Relaxed structures: amorphous Hf55Al45 oxynitride with 50% N

A learned potential made each cell by melting and quenching, and DFT then relaxed it at 0 K.

A cell of the glass, with its volume free (Al19Hf22N29O29), relaxed in r2SCAN+rVV10:
99
Lattice="10.5434 0 0 0 10.5434 0 0 0 10.5434" pbc="T T T"
O 3.447 7.727 0.17
O 8.208 10.294 0.18
Hf 10.519 5.926 0.268
Hf 5.105 4.317 0.495
Hf 8.169 4.063 0.643
O 8.884 7.669 0.616
Al 1.186 3.359 0.771
Hf 4.416 1.098 0.86
N 6.614 5.636 0.895
N 6.192 2.629 0.984
N 0.181 9.718 1.064
Hf 9.761 0.969 1.217
Hf 2.162 9.29 1.288
N 10.113 4.128 1.469
O 3.706 5.496 1.605
Hf 6.749 9.334 1.559
Al 4.233 7.188 1.711
O 0.739 7.033 1.76
O 2.5 3.078 2.088
N 3.019 0.268 2.417
N 5.805 0.358 2.418
Hf 9.782 8.144 2.529
O 8.396 1.719 2.63
O 2.984 7.995 2.624
O 7.89 4.085 2.722
O 0.346 1.811 2.76
Al 6.723 2.67 2.805
N 5.702 7.698 2.766
O 8.304 9.576 2.826
Al 3.481 4.314 2.907
Al 9.6 3.175 3.035
Hf 6.818 5.861 3.035
N 5.338 4.082 3.197
Al 2.014 1.545 3.401
N 8.691 6.625 3.514
Al 4.438 0.274 3.694
N 0.534 8.926 3.928
Al 1.962 7.784 4.011
Hf 7.491 0.235 4.296
N 3.599 1.706 4.602
O 3.044 4.396 4.562
O 1.276 6.271 4.614
Al 5.166 8.09 4.593
N 6.808 2.194 4.704
N 9.725 3.803 4.738
Hf 9.915 5.786 4.881
N 5.536 9.909 4.984
Hf 4.965 3.146 5.095
O 1.278 0.871 5.152
N 3.403 7.783 5.215
O 9.137 0.961 5.341
O 6.26 6.834 5.44
O 8.477 9.211 5.514
Hf 10.503 9.931 5.531
Hf 8.578 2.765 5.965
Hf 2.951 5.808 5.966
Al 2.62 1.365 6.202
N 4.604 4.623 6.619
Al 5.076 0.101 6.664
O 7.489 4.412 6.713
Al 6.123 5.547 6.742
O 0.977 8.546 6.72
Al 2.803 8.704 6.736
N 9.336 6.458 6.818
Hf 7.748 7.927 6.821
O 5.123 1.881 6.949
N 3.269 10.418 7.208
N 1.55 5.568 7.411
N 2.319 2.565 7.647
Al 0.404 7.045 7.571
O 6.001 9.535 7.726
N 9.82 3.273 7.756
Al 8.819 4.898 7.881
O 6.639 6.564 8.046
N 3.526 7.601 7.987
Hf 4.335 3.285 8.22
Al 1.054 3.913 8.162
O 7.866 1.077 8.404
O 0.067 0.184 8.511
N 8.344 8.586 8.607
Al 9.577 1.755 8.856
Hf 2.003 1.044 9.117
Al 7.186 10.007 9.098
O 6.164 3.45 9.176
Hf 4.421 9.018 9.19
Hf 2.648 6.341 9.326
O 4.184 5.045 9.378
N 0.645 7.446 9.38
N 8.786 5.336 9.663
Hf 9.974 9.05 9.75
Al 6.867 1.931 9.798
O 5.746 0.513 9.854
Hf 7.378 6.957 9.904
N 1.389 4.654 9.954
O 3.629 2.457 10.087
O 8.597 2.281 10.349
N 6.047 8.499 10.35
N 3.139 10.292 10.273
N 0.608 1.86 10.364

A cell of the glass, with its volume free (Al18Hf24N30O30), relaxed in r2SCAN+rVV10:
102
Lattice="10.7513 0 0 0 10.7513 0 0 0 10.7513" pbc="T T T"
Hf 10.373 8.04 0.107
Hf 0.898 0.217 0.192
Hf 5.816 9.429 0.175
Al 0.627 4.028 0.317
O 4.458 6.064 0.311
O 6.96 5.356 0.507
N 5.233 2.744 0.63
N 2.223 4.952 0.556
Al 3.814 1.348 0.805
O 0.618 2.314 0.832
N 7.671 10.734 0.865
O 1.511 7.547 1.135
N 8.991 7.432 1.399
O 10.455 9.714 1.37
N 4.84 10.73 1.512
Hf 3.941 4.407 1.573
O 10.659 4.98 1.718
Al 7.378 6.601 1.747
N 6.476 8.301 1.861
N 1.999 0.195 1.965
Hf 6.555 1.519 1.952
O 3.16 2.507 2.12
Al 1.36 6.006 2.083
Hf 8.337 9.311 2.24
N 7.803 2.966 2.634
Hf 1.183 1.888 2.697
Hf 1.573 8.997 2.749
O 3.405 8.168 3.047
O 2.619 5.348 3.146
Hf 5.1 9.396 3.138
O 5.079 5.097 3.197
Hf 9.68 5.712 3.436
O 6.877 10.61 3.423
N 7.619 5.898 3.456
N 0.479 7.207 3.517
O 10.268 1.164 3.634
N 5.436 2.22 3.657
Al 3.77 1.54 3.791
Al 9.035 2.441 3.862
Hf 6.583 3.958 4.029
O 8.663 8.733 4.198
N 10.119 3.904 4.32
Hf 3.916 6.501 4.282
O 5.499 7.819 4.521
N 2.165 2.049 4.557
N 1.33 9.687 4.65
N 4.345 10.707 4.651
Al 6.206 0.878 4.771
Hf 7.384 7.253 5.055
Hf 10.468 8.28 5.181
N 7.918 1.906 5.273
Hf 0.535 0.716 5.504
O 9.314 6.576 5.484
Hf 1.978 3.728 5.754
O 3.582 5.052 5.769
O 3.036 7.628 5.822
O 5.929 3.398 5.989
Hf 3.074 9.725 5.957
Al 10.014 3.946 6.109
O 6.65 5.722 6.104
O 6.641 10.684 6.244
Al 8.366 0.398 6.273
N 9.843 10.143 6.275
N 0.765 5.226 6.64
N 0.33 2.502 6.695
Al 1.991 6.67 6.913
Al 7.254 2.598 6.972
O 0.689 7.954 7.072
N 1.726 0.164 7.179
O 7.097 8.292 7.155
O 2.985 3.13 7.446
N 8.672 3.952 7.44
Hf 4.757 4.209 7.365
Al 5.996 9.643 7.513
Al 7.497 5.39 7.597
N 4.208 10.035 7.714
O 8.357 1.338 7.806
Hf 0.142 9.715 8.104
Hf 1.512 1.915 8.308
N 5.743 2.516 8.343
Hf 10.45 5.458 8.385
O 2.946 6.32 8.352
O 8.63 6.441 8.46
Al 4.877 0.93 8.723
Al 9.531 2.591 8.675
N 6.033 5.129 8.723
Al 7.938 8.028 8.689
N 10.554 0.914 9.232
N 6.38 10.507 9.158
N 0.141 3.734 9.313
N 9.235 9.12 9.339
Al 3.103 9.813 9.254
Hf 8.318 0.295 9.745
O 0.529 6.592 9.736
N 3.165 0.939 9.809
O 6.622 7.796 9.825
N 1.393 9.306 9.771
O 8.274 2.456 10.043
Hf 6.581 3.502 10.073
Al 5.923 6.256 10.134
Hf 2.695 6.807 10.26
O 3.987 8.601 10.251

A cell of the glass, with its volume free (Al19Hf22N29O29), relaxed in r2SCAN+rVV10:
99
Lattice="10.7209 0 0 0 10.7209 0 0 0 10.7209" pbc="T T T"
Hf 6.801 4.514 0.045
N 10.626 0.641 0.064
Al 3.908 2.515 0.328
N 9.215 8.499 0.269
N 6.247 8.906 0.482
N 7.683 0.678 0.74
N 2.335 10.075 0.712
N 4.882 0.967 0.762
N 8.723 3.688 0.783
Hf 2.226 5.637 1.241
N 6.862 6.203 1.227
Hf 5.094 7.256 1.177
N 10.672 5.348 1.632
Hf 10.426 7.454 1.836
Hf 8.192 9.586 1.849
Hf 0.78 0.377 1.93
O 3.214 3.223 1.916
O 6.103 3.542 1.967
Hf 3.851 10.388 2.229
Hf 6.479 1.575 2.339
O 4.198 5.757 2.254
O 1.821 7.301 2.288
O 0.493 2.376 2.415
N 10.161 9.798 2.573
Hf 9.626 3.837 2.705
O 8.457 7.777 2.74
Al 4.641 4.147 2.812
O 4.551 8.569 2.791
Al 7.45 6.388 2.962
Al 1.868 3.187 3.252
O 2.106 4.929 3.298
N 4.841 1.052 3.39
N 2.085 10.346 3.413
O 7.417 10.653 3.401
O 8.106 2.406 3.705
N 8.434 5.135 3.873
Al 1.721 6.487 4.012
N 0.048 7.309 4.044
O 6.124 6.857 4.114
Hf 0.299 9.255 4.342
Al 4.643 7.842 4.381
O 0.087 3.891 4.519
N 5.056 3.754 4.641
N 2.36 2.192 4.739
Al 4.302 2.027 4.827
O 3.109 7.192 4.949
Al 2.521 0.307 5.027
Hf 8.301 0.702 5.081
Hf 7.313 3.852 5.168
Hf 9.853 5.826 5.337
O 9.462 9.794 5.429
Al 0.89 2.772 5.712
Al 6.596 6.997 5.848
O 1.129 5.918 5.902
O 1.515 9.876 5.941
N 4.067 0.463 6.001
O 10.142 1.713 5.97
O 5.323 8.37 5.998
O 7.226 10.098 6.266
N 7.396 2.107 6.378
Al 4.808 4.447 6.384
N 8.349 7.136 6.36
N 8.989 4.404 6.622
N 6.403 5.309 6.569
Al 2.538 6.637 6.591
Al 5.493 10.14 6.657
Al 8.57 8.906 6.839
O 3.648 5.489 7.221
O 1.678 2.788 7.339
Al 1.165 9.093 7.431
Hf 9.177 2.584 7.524
N 4.75 3.039 7.526
Al 7.986 5.642 7.566
O 10.191 8.747 7.65
Hf 3.58 1.533 7.817
Al 6.306 2.1 7.888
O 2.256 7.768 7.893
N 5.428 0.433 8.32
O 8.974 0.753 8.649
O 7.89 8.95 8.631
N 1.296 9.974 8.936
O 7.422 2.797 9.115
Al 1.447 3.243 9.059
N 10.343 3.248 9.239
Hf 4.098 5.424 9.281
N 8.408 5.732 9.391
Hf 9.833 9.803 9.409
O 5.854 6.323 9.533
N 2.639 1.98 9.753
O 1.918 4.743 9.945
Al 1.657 0.509 10.118
Hf 7.577 7.581 10.075
Hf 2.147 8.381 10.133
Hf 10.039 4.951 10.346
Hf 6.138 10.709 10.272
Hf 9.034 1.919 10.439
N 4.821 3.969 10.393
N 3.493 6.915 10.638
O 0.737 7.145 10.661

A cell of the glass, with its volume free (Al18Hf22N28O29), relaxed in r2SCAN+rVV10:
97
Lattice="10.4761 0 0 0 10.4761 0 0 0 10.4761" pbc="T T T"
Al 4.967 3.99 0.095
Al 3.52 1.208 0.431
Hf 6.216 0.571 0.552
Hf 2.294 7.597 0.579
Al 1.711 3.732 0.853
N 8.162 1.224 0.965
Al 5.615 7.691 1.111
N 10.387 3.451 1.321
N 1.713 5.684 1.283
Hf 9.281 9.912 1.311
O 0.517 0.452 1.425
O 7.436 3.724 1.354
O 6.927 6.573 1.542
N 9.55 7.675 1.527
Hf 10.15 5.588 1.56
N 4.029 7.179 1.8
N 4.775 4.296 1.897
O 5.953 9.277 1.904
O 2.144 8.878 2.105
O 3.225 0.954 2.215
Al 6.466 4.975 2.184
Al 7.578 2.293 2.407
O 2.289 3.364 2.535
Hf 3.239 5.503 2.847
Al 1.797 10.439 2.844
N 6.023 1.426 2.859
Hf 4.264 2.619 3.129
Hf 0.191 2.705 3.294
N 8.443 9.822 3.299
Al 6.639 10.195 3.302
Hf 4.013 8.633 3.418
Hf 8.959 7.697 3.54
N 9.586 5.527 3.612
N 8.634 2.665 3.844
O 0.553 0.799 3.908
O 6.672 4.813 3.87
O 1.72 6.242 4.109
Al 8.263 4.486 4.362
N 2.516 9.574 4.52
N 3.738 4.117 4.567
N 5.573 9.567 4.633
N 4.21 7.056 4.691
Al 9.663 10.37 4.724
Al 0.445 5.304 4.926
N 10.222 8.582 4.883
O 3.692 1.548 4.984
N 0.779 3.517 5.106
O 7.751 7.069 5.104
Hf 1.639 7.833 5.357
Al 2.555 3.038 5.505
Al 5.205 0.644 5.576
Al 8.04 2.188 5.552
Al 4.126 5.439 5.731
Hf 6.009 7.87 5.81
O 6.435 1.763 6.082
O 8.345 3.95 6.112
N 9.196 0.942 6.245
Hf 2.645 0.18 6.359
N 0.275 6.407 6.408
O 5.657 5.607 6.69
Hf 9.053 7.603 6.706
O 7.446 9.033 6.87
N 1.872 1.981 7.002
O 2.053 8.866 7.125
N 2.885 5.44 7.231
N 4.464 0.212 7.25
Hf 10.373 2.583 7.268
O 4.894 7.811 7.432
O 4.439 3.212 7.632
Hf 7.233 4.831 7.754
O 9.971 9.036 7.792
Al 1.099 5.757 7.91
Hf 5.834 1.938 8.217
N 8.205 6.515 8.192
Hf 8.544 10.452 8.193
Hf 2.61 3.346 8.488
N 0.618 4.071 8.461
Hf 4.344 6.104 8.513
Al 1.023 8.656 8.537
N 7.614 2.962 8.572
Hf 4.975 9.298 8.772
N 6.604 0.154 9.049
N 9.927 1.397 9.073
O 1.053 7.036 9.198
O 5.914 5.064 9.441
O 3.621 7.689 9.54
O 1.476 9.701 9.822
O 3.433 4.656 9.891
O 6.204 7.934 9.949
O 8.679 9.171 9.996
Al 0.865 0.877 10.138
N 2.158 2.196 10.238
Hf 8.131 7.157 10.177
N 5.077 2.165 10.342
Hf 8.87 3.047 10.309
O 8.963 5.281 10.434
O 4.25 10.143 10.469

A cell of the glass, with its volume free (Al19Hf24N31O30), relaxed in r2SCAN+rVV10:
104
Lattice="10.7887 0 0 0 10.7887 0 0 0 10.7887" pbc="T T T"
Hf 4.964 5.533 0.136
N 1.172 6.955 0.254
Al 4.301 0.337 0.403
N 4.765 3.404 0.371
N 2.664 1.16 0.545
O 0.441 9.838 0.539
O 4.416 9.356 0.719
Al 10.685 8.152 0.905
N 8.492 1.056 1.072
Al 3.023 2.994 1.099
N 6.633 6.515 1.06
O 7.132 9.148 1.21
N 7.512 3.867 1.629
N 4.007 6.64 1.627
Al 2.313 7.302 1.606
Al 7.134 0.101 1.771
N 5.453 1.004 1.772
Al 5.863 2.967 1.92
Hf 1.25 0.057 2.084
O 0.568 1.918 2.106
Hf 9.327 2.683 2.129
O 10.443 4.717 2.051
Hf 5.477 8.123 2.083
O 2.177 8.915 2.377
O 9.919 7.66 2.467
N 2.872 3.826 2.711
Hf 7.171 5.461 2.91
Al 3.687 5.495 3.128
O 1.799 6.58 3.165
Al 4.469 0.404 3.299
N 5.451 4.422 3.263
O 7.352 10.405 3.535
O 2.702 0.697 3.636
Hf 10.695 5.912 3.608
O 6.874 7.551 3.647
Hf 8.902 9.083 3.612
N 10.451 10.35 3.553
O 7.915 2.301 3.689
N 4.593 9.375 3.659
Al 2.864 8.249 3.995
O 10.274 2.644 4.107
Hf 1.702 2.913 4.068
O 5.185 1.552 4.403
N 8.678 5.291 4.357
N 4.063 6.829 4.424
Al 10.267 0.95 4.688
O 0.878 4.605 4.74
Hf 4.995 3.493 5.041
Hf 7.03 0.987 5.149
Hf 5.765 8.539 5.095
Al 2.391 0.039 5.391
N 1.97 9.053 5.366
O 1.045 1.243 5.54
Hf 8.801 3.382 5.481
N 8.809 8.678 5.619
N 3.022 3.341 5.708
O 8.961 1.145 5.848
N 6.792 2.86 6.033
N 10.699 6.592 5.996
Hf 8.72 6.571 6.139
Al 4.044 6.396 6.171
Hf 0.257 8.727 6.33
O 5.274 5.105 6.433
N 6.294 10.189 6.37
N 3.554 0.55 6.677
Hf 0.976 4.896 6.803
O 10.517 3.152 6.867
N 4.981 7.836 6.872
O 8.354 4.747 7.039
Al 3.357 2.295 7.195
O 2.604 6.081 7.156
Al 0.469 1.576 7.337
O 0.21 10.582 7.332
Hf 7.728 9.305 7.637
Hf 6.544 4.066 7.711
Hf 4.591 10.095 7.75
N 8.376 7.398 8.103
O 1.929 2.229 8.231
O 4.678 3.016 8.153
N 0.456 8.231 8.346
Al 5.582 6.993 8.392
N 0.494 5.527 8.757
Al 9.966 6.929 8.949
O 3.163 9.153 8.928
N 8.647 10.511 8.904
Hf 2.029 7.046 8.963
N 6.12 8.651 9.203
N 6.474 5.61 9.27
Hf 10.56 9.95 9.302
N 7.14 2.799 9.36
O 4.944 0.628 9.532
O 0.063 1.237 9.452
N 4.046 6.75 9.577
Al 5.353 2.379 9.657
Hf 8.738 1.569 9.95
Al 1.603 1.956 9.982
Al 4.398 8.509 9.995
O 9.174 6.016 10.385
Hf 7.587 7.704 10.385
O 9.529 8.359 10.382
Hf 7.883 4.456 10.527
N 9.624 3.338 10.658
O 1.815 3.599 10.682
Hf 0.224 4.855 10.787

A cell of the glass, with its volume free (Al19Hf22N29O29), relaxed in r2SCAN+rVV10:
99
Lattice="10.6337 0 0 0 10.6337 0 0 0 10.6337" pbc="T T T"
O 0.463 9.963 0.105
O 9.056 1.635 0.264
Hf 4.122 5.006 0.271
Al 2.186 2.809 0.371
Al 9.58 3.315 0.551
Al 7.059 5.281 0.687
N 7.81 7.065 0.902
Hf 4.773 1.249 0.966
Al 6.408 9.241 0.954
O 0.601 2.953 1.262
N 3.764 3.157 1.252
O 0.285 5.885 1.299
N 2.211 8.541 1.444
Al 1.937 10.513 1.351
N 8.482 4.434 1.47
Al 8.239 0.472 1.58
O 3.191 5.908 1.72
O 5.402 8.009 1.76
N 6.454 0.174 2.011
N 5.75 5.061 2.023
Hf 1.617 6.779 2.442
N 3.61 0.264 2.476
Hf 8.954 6.418 2.519
Al 4.674 3.764 2.705
N 0.948 0.365 2.818
Al 0.282 2.063 2.836
N 9.031 1.989 2.878
O 5.904 2.474 2.886
Al 5.727 6.635 2.886
Hf 3.978 8.937 2.904
O 9.017 9.966 2.948
Hf 7.719 3.493 3.152
N 10.499 7.449 3.508
Al 5.84 0.695 3.787
N 7.293 6.805 3.925
Hf 0.22 9.411 4.016
Al 8.786 0.657 4.093
O 9.192 5.011 4.063
N 4.379 7.154 4.137
Hf 2.618 0.769 4.254
N 1.287 2.567 4.314
O 3.924 4.091 4.292
O 1.76 5.748 4.347
O 5.465 9.6 4.279
N 2.385 9.223 4.469
Al 2.211 4.065 4.757
O 7.296 0.99 4.903
N 4.507 1.456 4.927
N 7.129 3.727 5.235
Al 7.83 5.478 5.316
Hf 6.152 7.969 5.328
N 10.032 0.487 5.438
Hf 0.041 6.394 5.399
Hf 2.985 7.573 5.538
Hf 5.192 3.353 5.766
N 0.064 8.35 6.102
O 7.626 9.01 6.149
Hf 0.677 2.026 6.369
O 6.583 6.207 6.385
O 1.895 3.822 6.518
Al 4.354 0.858 6.647
Hf 7.866 2.154 6.593
O 9.244 5.596 6.553
N 2.485 1.01 6.688
O 4.48 8.018 6.805
Hf 9.29 9.686 6.769
N 1.721 6.507 6.946
O 9.698 3.07 7.055
N 5.864 1.828 7.263
N 4.677 4.325 7.547
Al 0.824 7.861 7.899
O 8.244 0.535 8.011
Hf 2.778 4.987 7.955
O 7.513 3.632 8.051
Al 9.028 4.558 8.087
O 4.429 10.395 8.055
O 0.301 0.806 8.221
Hf 6.088 6.001 8.313
Hf 2.221 0.291 8.648
O 9.771 8.852 8.609
Al 5.919 3.2 8.773
O 8.166 6.03 8.796
N 2.168 8.896 8.795
N 6.337 8.013 8.934
Hf 4.331 8.469 8.879
Hf 6.325 0.254 8.955
O 3.971 6.444 9.164
O 0.585 6.999 9.594
Hf 9.593 0.145 9.679
O 9.999 4.248 9.654
Hf 8.205 7.819 9.713
N 2.196 4.356 9.862
N 5.938 1.834 10.014
N 5.982 4.73 9.96
Al 0.641 5.349 10.269
Al 1.355 8.438 10.428
O 5.068 9.848 10.436
N 7.903 9.882 10.531
N 2.612 1.049 10.552
